Relaxed structures: Fm-3m Pt(111) on P63/mmc Ti2AlN(0001)

13 cells of Pt(111) on 12 of Ti2AlN(0001), with [13-4] along [1-100]; the film is strained by +2.7% and +2.7% in the plane and −3.3% along its normal. The learned potential PET-MAD placed the film on the substrate, for up to three pairs of terminations. DFT then relaxed up to 6 Å on each side of the interface, with the rest of the substrate held and the rest of the film rigid, and the same atoms of each slab alone.

The interface (Al24N24Pt78Ti48), relaxed in r2SCAN+rVV10:
174
Lattice="0 10.3062 0 -8.9254 -5.1531 0 0 0 38.4" pbc="T T F"
Al -8.924 -3.438 6.959
Al -7.437 -0.862 6.959
Al -4.462 -0.862 6.959
Al -8.924 1.715 6.959
Al -5.949 1.715 6.959
Al -2.974 1.715 6.959
Al -7.437 4.291 6.959
Al -4.462 4.291 6.959
Al -1.486 4.291 6.959
Al -5.949 6.868 6.959
Al -2.974 6.868 6.959
Al -1.486 9.444 6.959
Ti -7.438 -4.295 9.187
Ti -5.95 -1.719 9.187
Ti -2.975 -1.719 9.187
Ti -7.438 0.858 9.187
Ti -4.463 0.858 9.187
Ti -1.488 0.858 9.187
Ti -5.95 3.434 9.187
Ti -2.975 3.434 9.187
Ti 0 3.434 9.187
Ti -4.463 6.011 9.187
Ti -1.488 6.011 9.187
Ti 0 8.588 9.187
N -7.439 -2.576 10.358
N -4.464 -2.576 10.358
N -5.951 0.001 10.358
N -2.976 0.001 10.358
N -0.001 0.001 10.358
N -7.439 2.577 10.358
N -4.464 2.577 10.358
N -1.489 2.577 10.358
N -5.951 5.154 10.358
N -2.976 5.154 10.358
N -0.001 5.154 10.358
N -1.489 7.73 10.358
Ti -5.951 -3.435 11.52
Ti -7.439 -0.859 11.52
Ti -4.464 -0.859 11.52
Ti -1.488 -0.859 11.52
Ti -5.951 1.718 11.52
Ti -2.976 1.718 11.52
Ti -0.001 1.718 11.52
Ti -7.439 4.294 11.52
Ti -4.464 4.294 11.52
Ti -1.488 4.294 11.52
Ti -2.976 6.871 11.52
Ti -0.001 6.871 11.52
Al -7.438 -4.294 13.726
Al -5.95 -1.718 13.726
Al -2.975 -1.718 13.726
Al -7.438 0.859 13.726
Al -4.463 0.859 13.726
Al -1.488 0.859 13.726
Al -5.95 3.435 13.726
Al -2.975 3.435 13.726
Al 0 3.435 13.726
Al -4.463 6.012 13.726
Al -1.488 6.012 13.726
Al 0 8.588 13.726
Ti -5.957 1.73 15.946
Ti -2.986 1.702 15.944
Ti -4.446 4.29 15.944
Ti -7.436 -0.856 15.961
Ti -4.478 -0.872 15.955
Ti -0.009 1.717 15.96
Ti -7.441 4.311 15.959
Ti -1.472 4.282 15.958
Ti -5.95 6.864 15.959
Ti -2.957 6.859 15.969
Ti -0.002 6.888 15.969
Ti -1.507 9.432 15.968
N -7.439 -2.577 17.089
N -8.896 -0.014 17.111
N -5.971 -0.006 17.119
N -3.013 -0.039 17.128
N -0.009 0.028 17.109
N -7.452 2.621 17.127
N -4.465 2.574 17.103
N -1.475 2.559 17.122
N -2.928 5.138 17.131
N -5.947 5.17 17.114
N -4.486 7.706 17.106
N -1.49 7.726 17.179
Ti -7.459 -4.264 18.315
Ti -8.892 -1.723 18.325
Ti -5.961 -1.749 18.311
Ti -1.558 0.847 18.266
Ti -7.411 0.922 18.272
Ti -4.497 0.859 18.267
Ti -2.967 3.399 18.27
Ti -5.934 3.464 18.271
Ti -4.428 5.95 18.265
Ti -1.414 5.971 18.315
Ti -3.044 8.535 18.321
Ti -0.015 8.669 18.309
Pt -3.127 1.573 20.335
Pt -5.982 1.921 20.335
Pt -4.273 4.241 20.33
Pt -7.393 -2.551 20.441
Pt -2.094 -1.134 20.437
Pt -4.964 -0.601 20.384
Pt -8.075 -0.062 20.417
Pt -0.367 0.856 20.41
Pt -1.473 3.738 20.388
Pt -6.962 4.627 20.384
Pt -4.917 7.018 20.411
Pt -8.803 2.47 20.466
Pt -2.348 6.443 20.469
Pt -4.114 -1.774 22.677
Pt -6.838 -1.015 22.675
Pt -2.099 0.344 22.709
Pt -4.821 0.992 22.686
Pt -7.566 1.681 22.724
Pt -0.131 2.356 22.67
Pt -2.89 3.065 22.688
Pt -5.647 3.715 22.688
Pt -8.399 4.5 22.671
Pt -0.851 5.076 22.68
Pt -3.681 5.753 22.717
Pt -6.384 6.466 22.665
Pt -1.471 7.759 22.739
Pt -7.94 -4.144 24.874
Pt -5.815 -2.215 24.88
Pt -8.56 -1.33 24.879
Pt -3.738 -0.199 24.9
Pt -6.473 0.563 24.913
Pt -1.707 1.853 24.907
Pt -4.468 2.581 24.904
Pt -7.233 3.36 24.9
Pt -2.42 4.598 24.904
Pt -5.206 5.338 24.913
Pt -0.326 6.56 24.913
Pt -3.092 7.327 24.912
Pt -1.036 9.345 24.909
Pt -7.44 -2.572 27.07
Pt -2.634 -1.383 27.07
Pt -5.38 -0.59 27.07
Pt -8.126 0.203 27.07
Pt -0.574 0.599 27.07
Pt -3.32 1.392 27.07
Pt -6.067 2.185 27.07
Pt -8.813 2.978 27.07
Pt -1.261 3.374 27.07
Pt -4.007 4.167 27.07
Pt -6.753 4.959 27.07
Pt -1.947 6.149 27.07
Pt -4.694 6.941 27.07
Pt -4.233 -1.777 29.243
Pt -6.979 -0.984 29.243
Pt -2.173 0.205 29.243
Pt -4.92 0.998 29.243
Pt -7.666 1.791 29.243
Pt -0.114 2.187 29.243
Pt -2.86 2.98 29.243
Pt -5.606 3.773 29.243
Pt -8.352 4.566 29.243
Pt -0.8 4.962 29.243
Pt -3.546 5.755 29.243
Pt -6.293 6.548 29.243
Pt -1.487 7.737 29.243
Pt -7.891 -4.151 31.453
Pt -5.831 -2.169 31.453
Pt -8.577 -1.376 31.453
Pt -3.771 -0.187 31.453
Pt -6.518 0.606 31.453
Pt -1.712 1.795 31.453
Pt -4.458 2.588 31.453
Pt -7.204 3.38 31.453
Pt -2.398 4.569 31.453
Pt -5.144 5.362 31.453
Pt -0.339 6.551 31.453
Pt -3.085 7.344 31.453
Pt -1.025 9.326 31.453

The strained slab of Fm-3m Pt(111) alone (Pt78), relaxed in r2SCAN+rVV10:
78
Lattice="0 10.3062 0 -8.9254 -5.1531 0 0 0 24" pbc="T T F"
Pt -7.44 -2.587 6.551
Pt -2.634 -1.397 6.551
Pt -5.38 -0.605 6.551
Pt -8.127 0.188 6.551
Pt -0.575 0.584 6.551
Pt -3.321 1.377 6.551
Pt -6.067 2.17 6.551
Pt -8.813 2.963 6.551
Pt -1.261 3.359 6.551
Pt -4.007 4.152 6.551
Pt -6.754 4.945 6.551
Pt -1.948 6.134 6.551
Pt -4.694 6.927 6.551
Pt -4.23 -1.785 8.765
Pt -6.976 -0.992 8.765
Pt -2.171 0.197 8.765
Pt -4.917 0.99 8.765
Pt -7.663 1.783 8.765
Pt -0.111 2.179 8.765
Pt -2.857 2.972 8.765
Pt -5.603 3.765 8.765
Pt -8.35 4.557 8.765
Pt -0.797 4.954 8.765
Pt -3.544 5.747 8.765
Pt -6.29 6.539 8.765
Pt -1.484 7.728 8.765
Pt -7.896 -4.155 10.926
Pt -5.836 -2.173 10.926
Pt -8.582 -1.38 10.926
Pt -3.776 -0.191 10.926
Pt -6.523 0.602 10.926
Pt -1.717 1.791 10.926
Pt -4.463 2.584 10.926
Pt -7.209 3.377 10.926
Pt -2.403 4.566 10.926
Pt -5.149 5.359 10.926
Pt -0.344 6.548 10.926
Pt -3.09 7.341 10.926
Pt -1.03 9.322 10.926
Pt -7.439 -2.564 13.087
Pt -2.633 -1.375 13.087
Pt -5.379 -0.582 13.087
Pt -8.125 0.211 13.087
Pt -0.573 0.607 13.087
Pt -3.319 1.4 13.087
Pt -6.066 2.193 13.087
Pt -8.812 2.985 13.087
Pt -1.26 3.382 13.087
Pt -4.006 4.175 13.087
Pt -6.752 4.967 13.087
Pt -1.946 6.157 13.087
Pt -4.692 6.949 13.087
Pt -4.232 -1.769 15.26
Pt -6.978 -0.976 15.26
Pt -2.172 0.213 15.26
Pt -4.919 1.006 15.26
Pt -7.665 1.799 15.26
Pt -0.113 2.195 15.26
Pt -2.859 2.988 15.26
Pt -5.605 3.781 15.26
Pt -8.351 4.573 15.26
Pt -0.799 4.97 15.26
Pt -3.545 5.763 15.26
Pt -6.292 6.555 15.26
Pt -1.486 7.745 15.26
Pt -7.89 -4.143 17.471
Pt -5.83 -2.161 17.471
Pt -8.576 -1.368 17.471
Pt -3.77 -0.179 17.471
Pt -6.517 0.614 17.471
Pt -1.711 1.803 17.471
Pt -4.457 2.595 17.471
Pt -7.203 3.388 17.471
Pt -2.397 4.577 17.471
Pt -5.144 5.37 17.471
Pt -0.338 6.559 17.471
Pt -3.084 7.352 17.471
Pt -1.024 9.334 17.471
